Relaxed surfaces of CoRu7 (P-6m2)

Miller indices refer to the conventional cell with roughly a = 5.4 Å, c = 4.2 Å. A slab's termination, or an adsorbate's site, needn't be the most stable one. Unless it was free, the lattice is the bulk crystal's, which may come from another functional.

A (0001) slab with N added as an adsorbate (Co4NRu28), relaxed in RPBE with the first 16 atoms held:
33
Lattice="5.424 0 0 0 9.3905 0 0 0 20.8279" pbc="T T F"
Ru 1.345 0.778 6.027
Ru 4.079 0.778 6.027
Ru 0 3.13 6.037
Ru 2.712 3.144 6.027
Ru 1.367 5.473 6.027
Ru 4.057 5.473 6.027
Ru 0 7.839 6.027
Ru 2.712 7.825 6.037
Co 0 0 8.096
Ru 2.712 0.005 8.096
Ru 1.361 2.346 8.096
Ru 4.063 2.346 8.096
Ru 0 4.7 8.096
Co 2.712 4.696 8.096
Ru 1.351 7.041 8.096
Ru 4.073 7.041 8.096
Ru 0 3.135 10.198
Ru 2.712 7.836 10.236
Ru 0 7.867 10.244
Ru 1.323 0.771 10.269
Ru 4.101 0.771 10.269
Ru 2.712 3.167 10.297
Ru 1.383 5.458 10.269
Ru 4.042 5.458 10.269
Ru 2.712 0.035 12.317
Co 2.713 4.789 12.279
Ru 1.328 7.042 12.316
Ru 4.096 7.042 12.316
Co 0 9.319 12.276
Ru 1.414 2.311 12.389
Ru 4.01 2.312 12.389
Ru 0 4.799 12.387
N 0 3.151 13.397

A (0001) slab with N added as an adsorbate (Co4NRu28), relaxed in RPBE with the first 16 atoms held:
33
Lattice="5.424 0 0 0 9.3905 0 0 0 20.8279" pbc="T T F"
Ru 2.712 0.023 6.026
Ru 1.379 2.334 6.026
Ru 4.044 2.334 6.026
Ru 0 4.718 6.026
Ru 1.333 7.03 6.026
Ru 4.091 7.03 6.026
Co 0 0.001 6.06
Co 2.712 4.696 6.06
Ru 1.32 0.761 8.096
Ru 4.104 0.761 8.096
Ru 0 3.128 8.096
Ru 2.712 3.174 8.096
Ru 1.392 5.456 8.096
Ru 4.032 5.456 8.096
Ru 2.712 7.824 8.096
Ru 0 7.869 8.096
Co 0 0.001 10.203
Ru 0 4.701 10.242
Ru 2.712 0.004 10.282
Ru 1.361 2.34 10.252
Ru 4.063 2.34 10.252
Co 2.712 4.68 10.257
Ru 1.349 7.042 10.258
Ru 4.075 7.042 10.258
Ru 2.712 3.111 12.32
Ru 0 3.177 12.293
Ru 1.376 5.467 12.314
Ru 4.048 5.467 12.314
Ru 2.712 7.766 12.302
Ru 1.416 0.817 12.395
Ru 4.009 0.817 12.395
Ru 0 7.702 12.4
N 0 9.357 13.395
